Relaxed structures: Si0.75Ge0.25/Si0.21875Ge0.78125 on Si0.75Ge0.25(001)

Each layer is strained to the substrate's lattice, and an alloy is one quasirandom cell.

A superlattice of the two layers (Ge47Si49), relaxed in r2SCAN:
96
Lattice="7.7584 0 0 0 7.7584 0 0 0 33.464" pbc="T T T"
Si 0.035 3.857 0.638
Si 0.007 0.025 0.699
Si 3.843 3.892 0.658
Si 3.871 7.748 0.697
Si 5.81 0.015 2.028
Si 1.938 3.881 2.035
Ge 5.82 3.865 1.997
Si 1.946 0 2.051
Si 1.969 1.942 3.384
Si 5.786 1.925 3.389
Si 1.938 5.819 3.403
Ge 5.82 5.837 3.431
Ge 7.756 1.934 4.738
Si 3.878 1.959 4.764
Si 0.032 5.826 4.779
Si 3.847 5.8 4.79
Si 3.855 3.873 6.14
Ge 3.877 0.007 6.166
Ge 0.024 3.896 6.163
Ge 0.002 7.744 6.191
Si 1.969 3.854 7.538
Si 1.944 0.026 7.563
Ge 5.788 3.884 7.559
Si 5.814 7.756 7.583
Si 1.944 1.942 8.912
Si 5.815 1.922 8.939
Ge 1.947 5.817 8.918
Si 5.812 5.838 8.947
Si 0.011 1.943 10.272
Si 3.869 1.935 10.277
Si 3.897 5.825 10.305
Si 7.741 5.818 10.301
Si 0.005 0.009 11.637
Si 3.874 0.006 11.639
Si 0.023 3.872 11.637
Si 3.857 3.876 11.621
Si 5.816 0.029 12.974
Ge 5.809 3.85 13
Si 1.95 3.883 13.005
Si 1.943 7.756 12.992
Si 1.969 1.929 14.338
Si 5.79 1.901 14.379
Si 1.947 5.83 14.362
Ge 5.813 5.859 14.384
Ge 0.013 1.923 15.713
Si 3.866 1.898 15.735
Si 0.03 5.834 15.725
Si 3.85 5.857 15.757
Si 3.863 0.003 17.147
Ge 0.008 3.907 17.108
Ge 3.872 3.873 17.093
Ge 0.017 7.728 17.164
Ge 5.817 3.879 18.536
Si 5.793 7.757 18.505
Ge 1.942 3.9 18.56
Si 1.966 7.737 18.551
Ge 5.843 1.9 19.947
Si 1.952 5.845 19.935
Ge 5.806 5.857 19.936
Ge 1.917 1.91 19.954
Ge 0.029 5.835 21.341
Si 0.002 1.923 21.366
Ge 3.879 1.928 21.373
Ge 3.849 5.831 21.37
Ge 0.031 0.023 22.797
Ge 3.849 0.005 22.834
Ge 0.003 3.856 22.761
Ge 3.877 3.875 22.799
Si 1.93 0.009 24.23
Ge 5.828 0.005 24.226
Ge 1.933 3.869 24.237
Ge 5.825 3.872 24.232
Ge 1.939 5.854 25.638
Ge 1.915 1.902 25.668
Ge 5.843 1.93 25.693
Ge 5.819 5.825 25.661
Si 0.009 1.924 27.091
Ge 3.87 1.9 27.114
Ge 0.004 5.83 27.087
Ge 3.875 5.858 27.108
Ge 0 0.023 28.531
Ge 0.013 3.852 28.479
Ge 3.868 3.878 28.511
Si 3.878 0 28.559
Si 5.802 0.01 29.912
Ge 5.83 3.868 29.924
Si 1.955 7.74 29.918
Ge 1.929 3.897 29.957
Ge 1.917 1.897 31.341
Ge 5.824 5.849 31.318
Si 1.933 5.858 31.313
Ge 5.841 1.907 31.357
Ge 3.847 5.833 32.733
Si 0.011 1.919 32.769
Ge 3.869 1.928 32.777
Ge 0.031 5.842 32.751
